Relaxed structures: F-43m AlP(110) on I-42m Cu2CdSnS4(103)

5 cells of AlP(110) on 2 of Cu2CdSnS4(103), with [001] along [010]; the film is strained by +3.0% and +1.8% in the plane and −1.0% along its normal. The learned potential PET-MAD placed the film on the substrate, for up to three pairs of terminations. DFT then relaxed up to 6 Å on each side of the interface, with the rest of the substrate held and the rest of the film rigid, and the same atoms of each slab alone.

The interface (50 Al, 16 Cd, 32 Cu, 50 P, 64 S and 16 Sn atoms), relaxed in r2SCAN+rVV10:
228
Lattice="5.559 0 0 0 19.8994 0 0 0 56" pbc="T T F"
S 4.041 6.797 6.763
S 1.261 16.747 6.763
S 4.191 2.835 7.574
S 1.412 12.785 7.574
Sn 3.199 4.939 7.845
Sn 0.42 14.889 7.845
S 1.479 9.309 8.281
S 4.258 19.259 8.281
Cu 3.093 1.235 8.636
Cu 0.314 11.184 8.636
Cd 0.037 7.326 8.674
Cd 2.816 17.275 8.674
S 1.323 5.151 9.322
S 4.102 15.101 9.322
Cu 5.364 3.387 9.457
Cu 2.584 13.337 9.457
S 1.262 1.57 9.82
S 4.041 11.52 9.82
Sn 2.769 9.493 10.29
Sn 5.548 19.443 10.29
S 4.149 7.566 10.825
S 1.369 17.515 10.825
Cu 2.773 5.741 11.03
Cu 5.553 15.691 11.03
S 4.175 3.93 11.351
S 1.395 13.88 11.351
Cd 2.768 1.87 11.826
Cd 5.548 11.819 11.826
S 1.437 9.812 12.311
S 4.217 19.762 12.311
Cu 0 8.036 12.58
Cu 2.78 17.986 12.58
S 1.342 6.18 12.797
S 4.122 16.129 12.797
Sn 0 4.226 13.338
Sn 2.78 14.175 13.338
S 1.342 2.272 13.879
S 4.122 12.222 13.879
Cu 0 0.416 14.096
Cu 2.78 10.365 14.096
S 4.217 8.589 14.365
S 1.437 18.539 14.365
Cd 2.78 6.555 14.854
Cd 0 16.505 14.854
S 4.217 4.521 15.344
S 1.437 14.471 15.344
Cu 2.78 2.745 15.613
Cu 0 12.695 15.613
S 4.122 0.889 15.829
S 1.342 10.838 15.829
Sn 0 8.885 16.371
Sn 2.78 18.834 16.371
S 1.342 6.931 16.912
S 4.122 16.88 16.912
Cu 0 5.074 17.129
Cu 2.78 15.024 17.129
S 1.437 3.298 17.398
S 4.217 13.248 17.398
Cd 0 1.264 17.887
Cd 2.78 11.214 17.887
S 4.217 9.18 18.377
S 1.437 19.13 18.377
Cu 2.78 7.404 18.645
Cu 0 17.354 18.645
S 4.122 5.548 18.862
S 1.342 15.497 18.862
Sn 2.78 3.594 19.404
Sn 0 13.543 19.404
S 4.122 1.64 19.945
S 1.342 11.589 19.945
Cu 0 9.733 20.162
Cu 2.78 19.683 20.162
S 1.437 7.957 20.431
S 4.217 17.906 20.431
Cd 0 5.923 20.92
Cd 2.78 15.873 20.92
S 1.437 3.889 21.41
S 4.217 13.839 21.41
Cu 0 2.113 21.678
Cu 2.78 12.063 21.678
S 1.342 0.257 21.895
S 4.122 10.206 21.895
Sn 2.78 8.252 22.436
Sn 0 18.202 22.436
S 4.122 6.298 22.978
S 1.342 16.248 22.978
Cu 2.78 4.442 23.195
Cu 0 14.392 23.195
S 4.217 2.666 23.463
S 1.437 12.615 23.463
Cd 2.78 0.632 23.953
Cd 0 10.582 23.953
S 1.437 8.548 24.442
S 4.217 18.498 24.442
Cu 0 6.772 24.711
Cu 2.78 16.721 24.711
S 1.342 4.915 24.928
S 4.122 14.865 24.928
Sn 0.019 2.932 25.445
Sn 2.813 12.893 25.483
S 1.204 0.93 25.975
Cu 2.912 9.284 26.012
S 4.343 11.07 26.1
Cu 5.303 19.039 26.388
Cd 3.247 5.396 26.479
S 4.416 7.559 26.482
S 1.199 17.227 26.497
Cd 0.03 15.07 27.144
S 4.04 3.191 27.274
S 1.662 13.19 27.567
S 3.554 19.625 27.813
Cu 0.44 11.306 27.887
S 1.833 9.5 27.992
Cu 1.978 1.35 28.101
Sn 0.525 7.492 28.254
Cu 0.159 3.949 28.519
S 1.755 5.45 28.524
Sn 2.364 17.591 28.686
S 0.656 2.174 29.744
S 5.253 14.791 29.933
S 5.149 11.081 30.005
S 0.244 18.355 30.034
Cd 4.241 0.627 30.113
Cd 3.403 9.325 30.072
Cu 3.265 5.618 30.177
S 4.904 7.067 30.345
Cu 4.184 16.732 30.389
Cu 4.073 12.995 30.462
Al 1.084 14.699 31.808
Al 1.292 2.628 31.903
Al 0.895 10.816 31.935
P 2.356 12.695 31.852
P 2.606 0.645 32.022
P 2.35 4.741 31.974
P 2.559 16.583 31.952
Al 1.287 18.56 32.049
Al 0.96 6.695 32.06
P 2.107 8.77 32.083
P 5.247 2.712 33.733
Al 3.803 4.689 33.828
Al 3.718 8.743 33.843
P 5.06 10.742 33.836
Al 3.738 12.734 33.793
P 5.238 14.636 33.777
P 5.279 18.602 33.844
Al 3.949 0.699 33.91
P 5.065 6.727 33.894
Al 3.918 16.611 33.863
Al 1.048 2.721 35.716
Al 1.029 6.702 35.742
Al 1.002 10.705 35.718
Al 1.046 14.654 35.73
P 2.435 16.632 35.742
P 2.433 0.734 35.752
P 2.402 4.704 35.753
P 2.358 8.711 35.775
P 2.39 12.679 35.751
Al 1.097 18.627 35.768
Al 3.827 0.733 37.655
P 5.189 2.723 37.655
Al 3.827 4.713 37.655
P 5.189 6.703 37.655
Al 3.827 8.693 37.655
P 5.189 10.682 37.655
Al 3.827 12.672 37.655
P 5.189 14.662 37.655
Al 3.827 16.652 37.655
P 5.189 18.642 37.655
P 2.409 0.733 39.567
Al 1.048 2.723 39.567
P 2.409 4.713 39.567
Al 1.048 6.703 39.567
P 2.409 8.693 39.567
Al 1.048 10.683 39.567
P 2.409 12.672 39.567
Al 1.048 14.662 39.567
P 2.409 16.652 39.567
Al 1.048 18.642 39.567
Al 3.827 0.733 41.478
P 5.189 2.723 41.479
Al 3.827 4.713 41.478
P 5.189 6.703 41.479
Al 3.827 8.693 41.478
P 5.189 10.682 41.479
Al 3.827 12.672 41.478
P 5.189 14.662 41.479
Al 3.827 16.652 41.478
P 5.189 18.642 41.479
P 2.409 0.733 43.391
Al 1.048 2.723 43.39
P 2.409 4.713 43.391
Al 1.048 6.703 43.39
P 2.409 8.693 43.391
Al 1.048 10.683 43.39
P 2.409 12.672 43.391
Al 1.048 14.662 43.39
P 2.409 16.652 43.391
Al 1.048 18.642 43.39
Al 3.84 0.735 45.281
P 5.215 2.725 45.313
Al 3.84 4.715 45.281
P 5.215 6.705 45.313
Al 3.84 8.695 45.281
P 5.215 10.685 45.313
Al 3.84 12.675 45.281
P 5.215 14.665 45.313
Al 3.84 16.654 45.281
P 5.215 18.645 45.313
P 2.411 0.732 47.213
P 2.411 4.712 47.213
P 2.411 8.692 47.213
P 2.411 12.672 47.213
P 2.411 16.652 47.213
Al 1.052 2.721 47.281
Al 1.052 6.701 47.281
Al 1.052 10.681 47.281
Al 1.052 14.661 47.281
Al 1.052 18.641 47.281
Al 4.233 0.735 48.682
Al 4.233 4.715 48.682
Al 4.233 8.695 48.682
Al 4.233 12.675 48.682
Al 4.233 16.654 48.682
P 5.316 2.723 49.258
P 5.316 6.703 49.258
P 5.316 10.682 49.258
P 5.316 14.662 49.258
P 5.316 18.642 49.258

The strained slab of F-43m AlP(110) alone (50 Al and 50 P atoms), relaxed in r2SCAN+rVV10:
100
Lattice="5.559 0 0 0 19.8994 0 0 0 30.72" pbc="T T F"
P 2.5 0.741 6.627
P 2.499 4.721 6.627
P 2.5 8.701 6.625
P 2.499 12.681 6.628
P 2.5 16.66 6.627
Al 1.421 2.732 7.207
Al 1.421 6.712 7.207
Al 1.421 10.692 7.206
Al 1.421 14.672 7.207
Al 1.421 18.651 7.207
Al 3.804 0.739 8.6
Al 3.803 4.718 8.6
Al 3.803 8.699 8.599
Al 3.804 12.678 8.6
Al 3.804 16.658 8.6
P 5.157 2.729 8.674
P 5.156 6.708 8.674
P 5.157 10.688 8.674
P 5.157 14.668 8.674
P 5.157 18.648 8.674
P 2.405 0.736 10.569
Al 1.034 2.726 10.6
P 2.405 4.716 10.569
Al 1.034 6.706 10.6
P 2.406 8.696 10.569
Al 1.034 10.685 10.6
P 2.405 12.676 10.569
Al 1.034 14.665 10.601
P 2.405 16.655 10.569
Al 1.034 18.645 10.6
Al 3.801 0.73 12.491
P 5.163 2.72 12.491
Al 3.801 4.71 12.491
P 5.163 6.699 12.491
Al 3.801 8.69 12.491
P 5.163 10.679 12.491
Al 3.801 12.669 12.491
P 5.163 14.659 12.491
Al 3.801 16.649 12.491
P 5.163 18.639 12.491
P 2.383 0.73 14.403
Al 1.022 2.72 14.403
P 2.383 4.71 14.403
Al 1.022 6.7 14.403
P 2.383 8.69 14.403
Al 1.022 10.679 14.403
P 2.383 12.669 14.403
Al 1.022 14.659 14.403
P 2.383 16.649 14.403
Al 1.022 18.639 14.403
Al 3.801 0.73 16.315
P 5.163 2.72 16.315
Al 3.801 4.71 16.315
P 5.163 6.699 16.315
Al 3.801 8.69 16.315
P 5.163 10.679 16.315
Al 3.801 12.669 16.315
P 5.163 14.659 16.315
Al 3.801 16.649 16.315
P 5.163 18.639 16.315
P 2.383 0.73 18.227
Al 1.022 2.72 18.227
P 2.383 4.71 18.227
Al 1.022 6.7 18.227
P 2.383 8.69 18.227
Al 1.022 10.679 18.227
P 2.383 12.669 18.227
Al 1.022 14.659 18.227
P 2.383 16.649 18.227
Al 1.022 18.639 18.227
Al 3.814 0.732 20.117
P 5.189 2.722 20.149
Al 3.814 4.712 20.117
P 5.189 6.702 20.149
Al 3.814 8.692 20.117
P 5.189 10.682 20.149
Al 3.814 12.671 20.117
P 5.189 14.662 20.149
Al 3.814 16.651 20.117
P 5.189 18.641 20.149
P 2.385 0.729 22.049
P 2.385 4.709 22.049
P 2.385 8.689 22.049
P 2.385 12.669 22.049
P 2.385 16.648 22.049
Al 1.026 2.718 22.117
Al 1.026 6.698 22.117
Al 1.026 10.678 22.117
Al 1.026 14.658 22.117
Al 1.026 18.638 22.117
Al 4.207 0.732 23.518
Al 4.207 4.712 23.518
Al 4.207 8.692 23.518
Al 4.207 12.671 23.518
Al 4.207 16.651 23.518
P 5.29 2.72 24.095
P 5.29 6.699 24.095
P 5.29 10.679 24.095
P 5.29 14.659 24.095
P 5.29 18.639 24.095

The interface (50 Al, 16 Cd, 32 Cu, 50 P, 64 S and 16 Sn atoms), relaxed in r2SCAN+rVV10:
228
Lattice="5.559 0 0 0 19.8994 0 0 0 56" pbc="T T F"
S 1.44 4.508 6.726
S 4.22 14.458 6.726
S 1.763 0.429 7.296
S 4.543 10.379 7.296
Cu 5.519 5.867 7.42
Cu 2.74 15.816 7.42
Cd 0.376 2.361 7.698
Cd 3.156 12.311 7.698
S 3.922 6.999 8.254
S 1.143 16.948 8.254
Cu 3.119 9.232 8.426
Cu 0.34 19.182 8.426
Sn 2.778 4.881 8.722
Sn 5.557 14.831 8.722
Cu 2.57 1.009 9.324
S 4.047 2.866 9.277
Cu 5.349 10.958 9.324
S 1.268 12.815 9.277
S 1.377 9.266 9.784
S 4.156 19.215 9.784
Cd 0.015 7.168 10.238
Cd 2.795 17.118 10.238
S 1.421 5.133 10.747
S 4.2 15.083 10.747
Cu 5.532 3.353 10.97
Cu 2.753 13.303 10.97
S 1.346 1.516 11.224
S 4.125 11.465 11.224
Sn 2.777 9.516 11.759
Sn 5.556 19.466 11.759
S 4.122 7.563 12.295
S 1.342 17.512 12.295
Cu 2.78 5.707 12.512
Cu 0 15.656 12.512
S 4.217 3.93 12.781
S 1.437 13.88 12.781
Cd 2.78 1.896 13.27
Cd 0 11.846 13.27
S 1.437 9.812 13.76
S 4.217 19.762 13.76
Cu 0 8.036 14.029
Cu 2.78 17.986 14.029
S 1.342 6.18 14.245
S 4.122 16.129 14.245
Sn 0 4.226 14.787
Sn 2.78 14.175 14.787
S 1.342 2.272 15.328
S 4.122 12.222 15.328
Cu 0 0.416 15.545
Cu 2.78 10.365 15.545
S 4.217 8.589 15.814
S 1.437 18.539 15.814
Cd 2.78 6.555 16.303
Cd 0 16.505 16.303
S 4.217 4.521 16.793
S 1.437 14.471 16.793
Cu 2.78 2.745 17.061
Cu 0 12.695 17.061
S 4.122 0.889 17.278
S 1.342 10.838 17.278
Sn 0 8.885 17.82
Sn 2.78 18.834 17.82
S 1.342 6.931 18.361
S 4.122 16.88 18.361
Cu 0 5.074 18.578
Cu 2.78 15.024 18.578
S 1.437 3.298 18.847
S 4.217 13.248 18.847
Cd 0 1.264 19.336
Cd 2.78 11.214 19.336
S 4.217 9.18 19.826
S 1.437 19.13 19.826
Cu 2.78 7.404 20.094
Cu 0 17.354 20.094
S 4.122 5.548 20.311
S 1.342 15.497 20.311
Sn 2.78 3.594 20.852
Sn 0 13.543 20.852
S 4.122 1.64 21.394
S 1.342 11.589 21.394
Cu 0 9.733 21.611
Cu 2.78 19.683 21.611
S 1.437 7.957 21.88
S 4.217 17.906 21.88
Cd 0 5.923 22.369
Cd 2.78 15.873 22.369
S 1.437 3.889 22.858
S 4.217 13.839 22.858
Cu 0 2.113 23.127
Cu 2.78 12.063 23.127
S 1.342 0.257 23.344
S 4.122 10.206 23.344
Sn 2.78 8.252 23.885
Sn 0 18.202 23.885
S 4.122 6.298 24.427
S 1.342 16.248 24.427
Cu 2.78 4.442 24.643
Cu 0 14.392 24.643
S 1.404 12.632 24.821
S 4.242 2.646 24.953
Cd 0.005 10.614 25.376
Cd 2.655 0.732 25.534
S 1.374 8.533 25.801
S 4.228 18.618 25.942
Cu 0.161 6.636 26.059
Cu 2.762 16.854 26.159
S 4.073 14.949 26.283
S 1.421 4.811 26.436
Sn 2.727 12.991 26.821
Sn 5.389 3.021 27.188
S 4.022 10.986 27.341
Cu 2.828 8.955 27.521
S 1.35 1.123 27.739
S 4.194 7.157 27.679
S 1.39 17.426 27.945
Cu 5.456 19.231 27.87
Cd 0.014 15.315 28.274
Cu 0.313 11.503 28.402
Cd 2.821 5.139 28.505
S 1.457 13.345 28.818
S 1.354 9.679 29.02
S 3.993 3.271 29.742
Sn 5.266 8.017 29.67
S 4.019 19.54 29.794
Cu 2.421 1.523 29.861
Sn 2.546 17.575 30.06
S 3.88 15.532 30.206
S 1.738 6.494 30.366
P 1.039 1.704 31.694
Al 5.114 3.572 31.747
Al 5.189 19.714 31.824
P 0.991 13.699 31.92
P 0.922 17.659 32.003
P 0.711 5.726 32.063
P 0.969 9.778 32.116
Al 5.181 15.575 32.08
Al 5.145 7.884 32.334
Al 5.448 11.77 32.503
Al 2.288 1.731 33.719
P 3.708 3.697 33.731
P 3.734 19.683 33.757
Al 2.311 5.652 33.857
P 3.631 11.757 33.946
Al 2.285 13.757 33.859
P 3.688 15.725 33.909
Al 2.378 17.715 33.9
P 3.546 7.712 33.983
Al 2.3 9.762 33.987
P 0.931 1.753 35.723
Al 5.072 3.705 35.73
Al 5.093 19.692 35.745
P 0.884 5.693 35.771
Al 5.093 7.702 35.806
Al 5.1 11.737 35.825
P 0.906 13.719 35.807
Al 5.11 15.701 35.805
P 0.904 17.703 35.773
P 0.857 9.719 35.855
Al 2.312 1.758 37.696
P 3.674 3.748 37.696
Al 2.312 5.738 37.696
P 3.674 7.727 37.696
Al 2.312 9.717 37.696
P 3.674 11.707 37.696
Al 2.312 13.697 37.696
P 3.674 15.687 37.696
Al 2.312 17.677 37.696
P 3.674 19.667 37.696
P 0.894 1.758 39.608
Al 5.092 3.748 39.608
P 0.894 5.737 39.608
Al 5.092 7.728 39.608
P 0.894 9.717 39.608
Al 5.092 11.707 39.608
P 0.894 13.697 39.608
Al 5.092 15.687 39.608
P 0.894 17.677 39.608
Al 5.092 19.667 39.608
Al 2.312 1.758 41.52
P 3.674 3.748 41.52
Al 2.312 5.738 41.52
P 3.674 7.727 41.52
Al 2.312 9.717 41.52
P 3.674 11.707 41.52
Al 2.312 13.697 41.52
P 3.674 15.687 41.52
Al 2.312 17.677 41.52
P 3.674 19.667 41.52
P 0.894 1.758 43.432
Al 5.092 3.748 43.431
P 0.894 5.737 43.432
Al 5.092 7.728 43.431
P 0.894 9.717 43.432
Al 5.092 11.707 43.431
P 0.894 13.697 43.432
Al 5.092 15.687 43.431
P 0.894 17.677 43.432
Al 5.092 19.667 43.431
Al 2.325 1.76 45.322
Al 2.325 5.74 45.322
Al 2.325 9.719 45.322
Al 2.325 13.699 45.322
Al 2.325 17.679 45.322
P 3.7 3.75 45.354
P 3.7 7.73 45.354
P 3.7 11.71 45.354
P 3.7 15.689 45.354
P 3.7 19.669 45.354
P 0.896 1.757 47.254
Al 5.096 3.746 47.322
P 0.896 5.737 47.254
Al 5.096 7.726 47.322
P 0.896 9.717 47.254
Al 5.096 11.706 47.322
P 0.896 13.696 47.254
Al 5.096 15.686 47.322
P 0.896 17.676 47.254
Al 5.096 19.666 47.322
Al 2.718 1.76 48.723
Al 2.718 5.74 48.723
Al 2.718 9.72 48.723
Al 2.718 13.699 48.723
Al 2.718 17.679 48.723
P 3.801 3.748 49.3
P 3.801 7.727 49.3
P 3.801 11.707 49.3
P 3.801 15.687 49.3
P 3.801 19.667 49.3
